Relaxed surfaces of OsNi11P4 (P1)

Miller indices refer to the conventional cell with roughly a = 6.7 Å, b = 6.7 Å, c = 4.4 Å, alpha = 71.0°, beta = 71.0°, gamma = 83.9°. A slab's termination, or an adsorbate's site, needn't be the most stable one. Unless it was free, the lattice is the bulk crystal's, which may come from another functional.

A (010) slab (22 Ni, 2 Os and 8 P atoms), relaxed in r2SCAN with the first 12 atoms held:
32
Lattice="4.3614 0 0 2.098 6.3208 0 0 0 25.7904" pbc="T T F"
Ni 3.318 6.073 10.954
P 2.111 4.187 11.241
P 4.504 1.458 11.809
Ni 4.257 3.809 11.79
Ni 2.327 2.022 12.247
Ni 5.476 5.931 12.213
Ni 2.309 4.145 13.543
Ni 1.234 0.181 13.606
Os 4.362 2.424 13.947
P 4.507 4.749 13.964
P 2.211 1.966 14.625
Ni 3.451 0.081 14.925
Ni 5.44 6.226 7.434
Ni 4.505 3.839 7.468
P 2.335 4.511 7.484
Os 2.306 2.267 7.793
P 4.505 1.641 7.924
Ni 3.34 6.161 8.532
Ni 3.271 3.75 9.539
Ni 5.404 4.994 9.578
Ni 3.335 1.087 9.899
Ni 1.127 2.39 10.046
Ni 5.516 3.848 15.84
Ni 3.339 5.08 15.924
Ni 1.128 1.174 16.293
Ni 3.337 2.461 16.359
Ni 5.578 6.176 17.34
P 4.447 4.31 17.781
Ni 2.246 3.76 18.095
P 2.357 1.562 18.239
Ni 3.324 6.064 18.311
Ni 4.542 2.207 18.401

A (100) slab (22 Ni, 2 Os and 8 P atoms), relaxed in r2SCAN with the first 12 atoms held:
32
Lattice="4.3614 0 0 2.1096 6.3535 0 0 0 25.6521" pbc="T T F"
Ni 5.229 6.172 10.834
P 2.098 4.339 11.16
P 4.167 1.527 11.689
Ni 4.283 3.905 11.728
Os 1.957 2.208 12.141
Ni 3.101 6.054 12.125
Ni 3.163 0.373 13.528
Ni 1.851 4.376 13.511
Ni 4.265 2.625 13.86
P 4.067 4.928 13.885
P 2.101 2.208 14.467
Ni 0.922 0.288 14.774
Ni 0.98 0.104 7.429
Ni 4.113 3.986 7.413
P 1.946 4.646 7.543
Ni 2.013 2.454 7.639
P 4.189 1.86 7.892
Ni 3.087 0.011 8.402
Ni 5.372 3.812 9.435
Ni 3.189 5.083 9.485
Ni 1.043 1.166 9.764
Ni 3.255 2.434 9.835
Ni 3.117 3.984 15.719
Ni 5.233 5.286 15.812
Ni 3.211 1.327 16.022
Ni 0.994 2.609 16.182
Ni 0.712 0.233 17.19
P 3.89 4.799 17.709
Ni 1.708 4.183 17.942
Os 3.82 2.582 18.089
Ni 2.929 0.155 18.21
P 1.629 1.919 18.381

A (1-10) slab (33 Ni, 3 Os and 12 P atoms), relaxed in r2SCAN with the first 16 atoms held:
48
Lattice="4.3614 0 0 0.0116 8.9292 0 0 0 27.5142" pbc="T T F"
Ni 4.115 0.318 11.687
Ni 1.003 2.485 11.896
P 1.969 0.443 12.342
Ni 3.201 6.063 12.328
P 4.179 4.083 12.882
Ni 0.985 7.455 12.9
Ni 3.175 1.966 13.364
Os 1.968 4.244 13.683
Ni 3.187 8.251 13.885
Ni 0.934 1.024 14.184
P 2.11 6.444 14.498
Ni 4.295 5.736 14.592
Ni 4.276 3.322 15.192
P 2.113 2.598 15.326
Ni 0.879 7.969 15.566
Ni 3.155 0.753 15.827
Ni 1.926 4.682 7.42
P 4.135 4.795 7.763
Ni 3.112 6.855 7.783
Ni 1.163 1.793 8.051
P 2 8.676 8.231
Ni 3.2 3.015 8.579
Ni 0.964 6.396 8.819
Os 4.182 8.686 9.129
Ni 1.025 3.809 9.479
Ni 3.158 5.427 9.756
P 0.007 1.938 10.01
Ni 2.199 1.192 10.177
Ni 2.128 7.724 10.653
P 4.32 7.066 10.792
Ni 3.115 3.468 11.112
Ni 1.041 5.246 11.356
Ni 1.902 4.809 16.188
Ni 3.081 7.065 16.385
Ni 0.916 1.55 16.754
P 4.076 4.886 16.826
Ni 3.119 2.906 17.337
P 1.889 8.613 17.474
Ni 0.829 6.518 17.692
Ni 0.933 3.657 18.293
Os 4.036 8.796 18.386
Ni 2.964 5.642 18.55
Ni 1.929 1.392 19.039
P 4.172 1.99 19.228
Ni 1.932 7.653 19.578
Ni 3.023 3.663 19.695
Ni 0.823 5.306 19.875
P 4.059 7.071 19.907

A (011) slab (33 Ni, 3 Os and 12 P atoms), relaxed in r2SCAN with the first 16 atoms held:
48
Lattice="6.6599 0 0 -0.7089 6.657 0 0 0 25.7793" pbc="T T F"
Ni 5.665 0.518 11.141
Ni -0.117 4.807 11.151
Ni 1.403 0.776 11.734
P -0.024 2.611 11.733
P 3.511 0.245 12.077
Ni 4.046 5.08 12.182
Os 4.383 2.417 12.297
Ni 1.873 3.388 12.467
P 6.013 6.058 12.87
Ni 1.523 5.621 13.31
Ni 6.066 3.965 13.528
Ni 0.085 1.539 13.749
Ni 4.735 0.097 14.017
Ni 2.643 1.531 13.986
Ni 3.492 4.234 14.458
P 4.646 2.394 14.639
Ni 5.461 6.009 7.434
Ni 4.325 1.827 7.516
P 5.229 3.856 7.683
Ni 0.11 2.137 7.902
P 2.203 1.552 8.009
Ni 2.645 6.272 8.283
Os 2.926 3.771 8.441
Ni 0.499 4.581 8.595
P 5.402 0.654 8.918
Ni 0.973 0.222 9.298
Ni 4.657 5.22 9.612
Ni 5.358 2.842 9.834
Ni 3.362 1.316 10.067
Ni 1.286 2.739 10.062
Ni 2.095 5.444 10.528
P 3.283 3.616 10.68
Ni -0.291 5.951 15.078
Ni 1.257 3.687 15.192
P 1.341 1.412 15.675
Ni 2.095 6.172 15.699
P 4.229 5.65 16.011
Ni 5.491 3.835 16.07
Os 5.768 1.184 16.225
Ni 3.204 2.139 16.427
P 0.86 4.876 17.114
Ni 3.028 4.366 17.255
Ni 0.732 2.741 17.474
Ni 1.479 0.365 17.629
Ni 4.072 0.217 17.81
Ni 5.472 5.493 17.855
Ni 4.876 2.712 18.123
P 6.154 0.987 18.607
